Relaxed structures: Fm-3m Rb2Te(111) on Fd-3m Ge(111)

3 cells of Rb2Te(111) on 7 of Ge(111), with [1-21] along [2-31]; the film is strained by +1.8% and +1.8% in the plane and −1.3% along its normal. The learned potential PET-MAD placed the film on the substrate, for up to three pairs of terminations. DFT then relaxed up to 6 Å on each side of the interface, with the rest of the substrate held and the rest of the film rigid, and the same atoms of each slab alone.

The interface (98 Ge, 7 H, 24 Rb and 12 Te atoms), relaxed in r2SCAN+rVV10:
141
Lattice="-2.0004 10.3944 0 -8.0016 -6.9296 0 0 0 53.76" pbc="T T F"
H -7.991 -2.309 6.795
H -3.99 -2.309 6.795
H -5.991 1.156 6.795
H -1.99 1.156 6.795
H -7.991 4.621 6.795
H -3.99 4.621 6.795
H -1.99 8.085 6.795
Ge -7.993 -2.308 8.336
Ge -3.992 -2.308 8.336
Ge -5.992 1.157 8.336
Ge -1.992 1.157 8.336
Ge -7.993 4.622 8.336
Ge -3.992 4.622 8.336
Ge -1.992 8.086 8.336
Ge -7.994 -4.618 9.116
Ge -5.993 -1.153 9.116
Ge -1.992 -1.153 9.116
Ge -7.994 2.312 9.116
Ge -3.993 2.312 9.116
Ge -5.993 5.776 9.116
Ge -1.992 5.776 9.116
Ge -7.994 -4.619 11.561
Ge -5.994 -1.154 11.561
Ge -1.993 -1.154 11.561
Ge -7.994 2.31 11.561
Ge -3.993 2.31 11.561
Ge -5.994 5.775 11.561
Ge -1.993 5.775 11.561
Ge -5.994 -3.464 12.383
Ge -7.995 0 12.383
Ge -3.994 0 12.383
Ge -9.995 3.465 12.383
Ge -5.994 3.465 12.383
Ge -1.994 3.465 12.383
Ge -3.994 6.93 12.383
Ge -6.001 -3.465 14.832
Ge -8.002 0 14.832
Ge -4.001 0 14.832
Ge 0 0 14.832
Ge -6.001 3.465 14.832
Ge -2 3.465 14.832
Ge -4.001 6.93 14.832
Ge -8.002 -2.31 15.648
Ge -4.001 -2.31 15.648
Ge -6.001 1.155 15.648
Ge -2 1.155 15.648
Ge -8.002 4.62 15.648
Ge -4.001 4.62 15.648
Ge -2 8.084 15.648
Ge -8.002 -2.31 18.098
Ge -4.001 -2.31 18.098
Ge -6.001 1.155 18.098
Ge -2 1.155 18.098
Ge -8.002 4.62 18.098
Ge -4.001 4.62 18.098
Ge -2 8.084 18.098
Ge -8.002 -4.62 18.915
Ge -6.001 -1.155 18.915
Ge -2 -1.155 18.915
Ge -8.002 2.31 18.915
Ge -4.001 2.31 18.915
Ge -6.001 5.775 18.915
Ge -2 5.775 18.915
Ge -8.002 -4.62 21.365
Ge -6.001 -1.155 21.365
Ge -2 -1.155 21.365
Ge -8.002 2.31 21.365
Ge -4.001 2.31 21.365
Ge -6.001 5.775 21.365
Ge -2 5.775 21.365
Ge -6.001 -3.465 22.182
Ge -8.002 0 22.182
Ge -4.001 0 22.182
Ge 0 0 22.182
Ge -6.001 3.465 22.182
Ge -2 3.465 22.182
Ge -4.001 6.93 22.182
Ge -6.004 -3.461 24.621
Ge -8.037 -0.018 24.646
Ge -4.025 0.001 24.631
Ge -9.966 3.448 24.645
Ge -1.989 3.449 24.631
Ge -5.994 3.487 24.631
Ge -4.003 6.97 24.646
Ge -1.989 1.114 25.412
Ge -6.039 1.169 25.416
Ge -3.97 4.646 25.415
Ge -8.002 -2.328 25.454
Ge -4.017 -2.298 25.452
Ge -7.982 4.629 25.451
Ge -2 8.085 25.568
Ge -4.006 2.312 27.847
Ge -7.872 -2.414 27.894
Ge -4.169 -2.366 27.892
Ge -6.061 1.054 27.888
Ge -1.893 1.164 27.882
Ge -4.069 4.723 27.886
Ge -7.982 4.798 27.891
Ge -2.006 8.091 28.156
Ge -2.209 -1.152 28.71
Ge -7.901 2.491 28.711
Ge -1.904 5.601 28.705
Ge -7.997 -4.658 28.967
Ge -6.038 -1.144 28.973
Ge -5.976 5.803 28.97
Rb -4.007 2.312 30.996
Rb -6.007 -3.466 31.258
Te -3.106 -1.073 31.468
Te -7.389 3.221 31.463
Te -1.527 4.784 31.461
Rb -2.007 8.085 31.493
Rb -6.568 -0.129 32.354
Rb -0.616 1.312 32.353
Rb -4.837 5.748 32.354
Rb -3.342 -1.156 34.977
Rb -7.343 3.464 34.977
Rb -1.342 4.619 34.977
Te -6.677 -0.001 36.16
Te -0.676 1.154 36.16
Te -4.676 5.774 36.16
Rb -6.011 -3.465 37.344
Rb -4.011 2.31 37.344
Rb -2.01 8.084 37.344
Rb -6.676 -0.001 39.816
Rb -0.675 1.154 39.816
Rb -4.676 5.774 39.816
Te -6.01 -3.466 40.999
Te -4.01 2.309 40.999
Te -2.009 8.083 40.999
Rb -3.344 -1.155 42.182
Rb -7.344 3.465 42.182
Rb -1.343 4.619 42.182
Rb -6.019 -3.473 44.645
Rb -4.019 2.302 44.645
Rb -2.018 8.076 44.645
Te -3.343 -1.156 45.864
Te -7.344 3.464 45.864
Te -1.343 4.619 45.864
Rb -6.68 0 46.992
Rb -0.678 1.155 46.992
Rb -4.679 5.774 46.992

The strained slab of Fm-3m Rb2Te(111) alone (24 Rb and 12 Te atoms), relaxed in r2SCAN+rVV10:
36
Lattice="-2.0004 10.3944 0 -8.0016 -6.9296 0 0 0 30.24" pbc="T T F"
Rb -6.016 -3.476 6.705
Rb -4.015 2.299 6.705
Rb -2.015 8.073 6.705
Te -3.35 -1.167 7.84
Te -7.351 3.453 7.84
Te -1.35 4.608 7.84
Rb -6.684 -0.013 9.062
Rb -0.683 1.142 9.062
Rb -4.684 5.762 9.062
Rb -3.347 -1.169 11.521
Rb -7.348 3.451 11.521
Rb -1.347 4.606 11.521
Te -6.682 -0.014 12.704
Te -0.681 1.141 12.704
Te -4.682 5.76 12.704
Rb -6.016 -3.478 13.888
Rb -4.016 2.296 13.888
Rb -2.015 8.071 13.888
Rb -6.681 -0.014 16.359
Rb -0.68 1.141 16.359
Rb -4.681 5.761 16.359
Te -6.015 -3.479 17.542
Te -4.015 2.296 17.542
Te -2.014 8.07 17.542
Rb -3.349 -1.168 18.726
Rb -7.349 3.451 18.726
Rb -1.348 4.606 18.726
Rb -6.024 -3.486 21.189
Rb -4.024 2.288 21.189
Rb -2.023 8.063 21.189
Te -3.348 -1.169 22.407
Te -7.349 3.451 22.407
Te -1.348 4.606 22.407
Rb -6.685 -0.013 23.536
Rb -0.683 1.141 23.536
Rb -4.684 5.761 23.536
